Relaxed crystal structures

K2Ag4Se3 (C2/m), relaxed in HSE06:
{"group": "C2/m", "cell": {"a": 18.024, "b": 4.503, "c": 11.99, "beta": 108.22}, "sites": [["K", "4i", 0.1636, 0, 0.34], ["K", "4i", 0.3138, 0, 0.1564], ["Ag", "4i", 0.0913, 0, 0.5922], ["Ag", "4i", 0.0925, 0, 0.0149], ["Ag", "4i", 0.4816, 0, 0.8689], ["Ag", "4i", 0.4931, 0, 0.6225], ["Se", "4i", 0.0343, 0, 0.7783], ["Se", "4i", 0.3391, 0, 0.8847], ["Se", "4i", 0.3566, 0, 0.4601]]}

KMo3Se3 (P63/m), relaxed in HSE06:
{"group": "P6_3/m", "cell": {"a": 9.269, "c": 4.464}, "sites": [["K", "2d", "2/3", "1/3", 0.25], ["Mo", "6h", 0.176, 0.0311, 0.25], ["Se", "6h", 0.2898, 0.3524, 0.25]]}

KAu3Se2 (P-3m1), relaxed in HSE06:
{"group": "P-3m1", "cell": {"a": 6.186, "c": 5.551}, "sites": [["K", "1b", 0, 0, 0.5], ["Au", "3e", 0.5, 0, 0], ["Se", "2d", "1/3", "2/3", 0.3041]]}

KAg3Se2 (P-3m1), relaxed in HSE06:
{"group": "P-3m1", "cell": {"a": 5.926, "c": 6.26}, "sites": [["K", "1b", 0, 0, 0.5], ["Ag", "3e", 0.5, 0, 0], ["Se", "2d", "1/3", "2/3", 0.2928]]}

K2Ag3Au3Se4 (P-3m1), relaxed in HSE06:
{"group": "P-3m1", "cell": {"a": 6.056, "c": 11.769}, "sites": [["K", "2c", 0, 0, 0.2347], ["Au", "3e", 0.5, 0, 0], ["Ag", "3f", 0.5, 0, 0.5], ["Se", "2d", "1/3", "2/3", 0.1475], ["Se", "2d", "1/3", "2/3", 0.6524]]}

KAgAu2Se2 (C2/m), relaxed in HSE06:
{"group": "C2/m", "cell": {"a": 10.035, "b": 6.397, "c": 5.775, "beta": 92.7}, "sites": [["K", "2c", 0, 0, 0.5], ["Ag", "2b", 0, 0.5, 0], ["Au", "4e", 0.25, 0.25, 0], ["Se", "4i", 0.3225, 0, 0.3011]]}

KAgAu2Se2 (P3121), relaxed in HSE06:
{"group": "P3_121", "cell": {"a": 6.229, "c": 16.779}, "sites": [["K", "3b", -0.0022, 0, "5/6"], ["Ag", "3a", 0.4948, 0, "1/3"], ["Au", "6c", -0.0059, 0.5006, 0.3335], ["Se", "6c", 0.3208, 0.6527, 0.4348]]}

KAgAu2Se2 (C2/m), relaxed in HSE06:
{"group": "C2/m", "cell": {"a": 10.585, "b": 5.969, "c": 11.714, "beta": 89.68}, "sites": [["K", "4i", 0.004, 0, 0.2384], ["Au", "2b", 0, 0.5, 0], ["Au", "4e", 0.25, 0.25, 0], ["Au", "2d", 0, 0.5, 0.5], ["Ag", "4f", 0.25, 0.25, 0.5], ["Se", "4i", 0.3347, 0, 0.1486], ["Se", "4i", 0.3405, 0, 0.6523]]}

K3Ag2Au7Se6 (C2/m), relaxed in HSE06:
{"group": "C2/m", "cell": {"a": 11.752, "b": 6.07, "c": 16.264, "beta": 91.87}, "sites": [["K", "2a", 0, 0, 0], ["K", "4i", 0.0382, 0, 0.3182], ["Au", "4i", 0.4987, 0, 0.1635], ["Au", "8j", 0.2494, 0.2506, 0.1638], ["Au", "2d", 0, 0.5, 0.5], ["Ag", "4f", 0.25, 0.25, 0.5], ["Se", "4i", 0.3461, 0, 0.2616], ["Se", "4i", 0.6517, 0, 0.0657], ["Se", "4i", 0.3515, 0, 0.6011]]}

KTh2Se6 (Immm), relaxed in HSE06:
{"group": "Immm", "cell": {"a": 4.215, "b": 5.564, "c": 22.227}, "sites": [["K", "2a", 0, 0, 0], ["Th", "4j", 0.5, 0, 0.3224], ["Se", "4i", 0, 0, 0.2282], ["Se", "8l", 0, 0.2445, 0.3962]]}

KAgAu2Se2 (P2/c), relaxed in HSE06:
{"group": "P2/c", "cell": {"a": 5.864, "b": 5.926, "c": 10.659, "beta": 89.24}, "sites": [["K", "2f", 0.5, 0.2603, 0.25], ["Ag", "2a", 0, 0, 0], ["Au", "2c", 0, 0.5, 0], ["Au", "2e", 0, 0.7578, 0.25], ["Se", "4g", 0.3007, 0.74, 0.088]]}

KAgAu2Se2 (C2/c), relaxed in HSE06:
{"group": "C2/c", "cell": {"a": 10.665, "b": 5.906, "c": 11.752, "beta": 89.21}, "sites": [["K", "4e", 0, -0.0056, 0.25], ["Ag", "4c", 0.25, 0.25, 0], ["Au", "4d", 0.25, 0.25, 0.5], ["Au", "4b", 0, 0.5, 0], ["Se", "8f", 0.3383, -0.0123, 0.1505]]}
